Computed properties of NaLi3Sr2Te4 (Cm)

This crystal was derived from Li2SrSe2 (P-3m1; itself a constructed crystal) by replacing 25% of the Li by Na in an ordered pattern, then replacing Se by Te.

r2SCAN: meta-GGA DFT (our DFT code), gave the structure
HSE06: hybrid DFT (our DFT code), at the r2SCAN geometry
PBEsol: plane-wave DFT (our DFT code), relaxed for itself
WC+SOC: plane-wave DFT with the Wu-Cohen GGA (GPAW), at the r2SCAN geometry

Computing times, on virtual CPUs of a shared AMD EPYC server
Method | k-points | One run
r2SCAN (our DFT code) | 6×4×6 | 2.9 min on 1 CPU
PBEsol (our DFT code) | 6×4×6 | 83 s on 1 CPU
WC+SOC (GPAW) | 6×4×6 | not given
r2SCAN (our DFT code, second run) | 6×4×6 | 83 s on 1 CPU
HLE17 (VASP) | 6×4×6 | not given
DD-RSH-CAM (VASP) | 3×2×3 | not given
HSE06 (our DFT code) | 3×2×3 | 68 s on 1 CPU
HSE06+BSE (VASP) | 6×4×6 | not given
One run is the wall time to compute the 10-atom cell from scratch, at fixed geometry with those k-points, plus any analysis of its bands, orbitals and charges, which differs between methods. One run of DD-RSH-CAM (VASP) leaves out the run for its permittivity. The time of a method with +BSE in its name includes its semilocal bands and screening, but not the run whose gap it borrows.

Monoclinic, Cm (No. 8), with a = 17.620 Å, b = 4.742 Å, c = 8.226 Å, β = 117.8°
Na 2a (0.1883, 0, 0.854)
Li 2a (0.6876, 0, 0.353), 2a (0.8128, 0, 0.150), 2a (0.3122, 0, 0.641)
Te 2a (0.3781, 0, 0.047), 2a (0.8722, 0, 0.538), 2a (0.6228, 0, 0.968), 2a (0.1267, 0, 0.449)
Sr 2a (0.9982, 0, 0.999), 2a (0.5011, 0, 0.501)

Band gap (eV): r2SCAN gives 2.96, HSE06 gives 3.29, PBEsol gives 2.41, WC+SOC gives 2.15
Formation energy (eV/atom): r2SCAN gives −1.505, PBEsol gives −1.275
Volume per atom (Å³): r2SCAN gives 30.40, PBEsol gives 29.31
Mean static permittivity: r2SCAN gives 9.4, PBEsol gives 10.0
Bulk modulus (GPa): PBEsol gives 30
Harmonic-mean hole mass (m_e): r2SCAN gives 0.50, PBEsol gives 0.44
Mean electronic permittivity: r2SCAN gives 4.81, PBEsol gives 5.47
Shear modulus (GPa): PBEsol gives 17
Debye temperature from elasticity (K): PBEsol gives 217

In r2SCAN the gap is indirect; the valence edge is mainly Te p; the conduction edge is mainly Sr d. Excitons were added by the Bethe-Salpeter equation (HSE06+BSE, in VASP), on r2SCAN bands moved rigidly to the gap of HSE06. In tests, such excitons' binding energies lay 10 to 90% above those of published calculations. The ions are held still. In a polar crystal their screening weakens the real binding, at times severalfold if it is well under 1 eV. The equation's k-mesh and limited bands can put its refractive index 5% off, or 10% near the absorption edge. HSE06's gap is often 1 to 3 eV too narrow in a wide-gap crystal, and about 1 eV in a thin film, which puts the excitons too low by as much, and an index up to 15% too high. In HSE06+BSE, the lowest direct exciton's binding energy is 0.44 eV and the mean refractive index at 589 nm is 2.60. The binding energy counts from the smallest direct gap, and that exciton is dark or weak.

At 0 K, r2SCAN finds no imaginary vibration at the zone centre.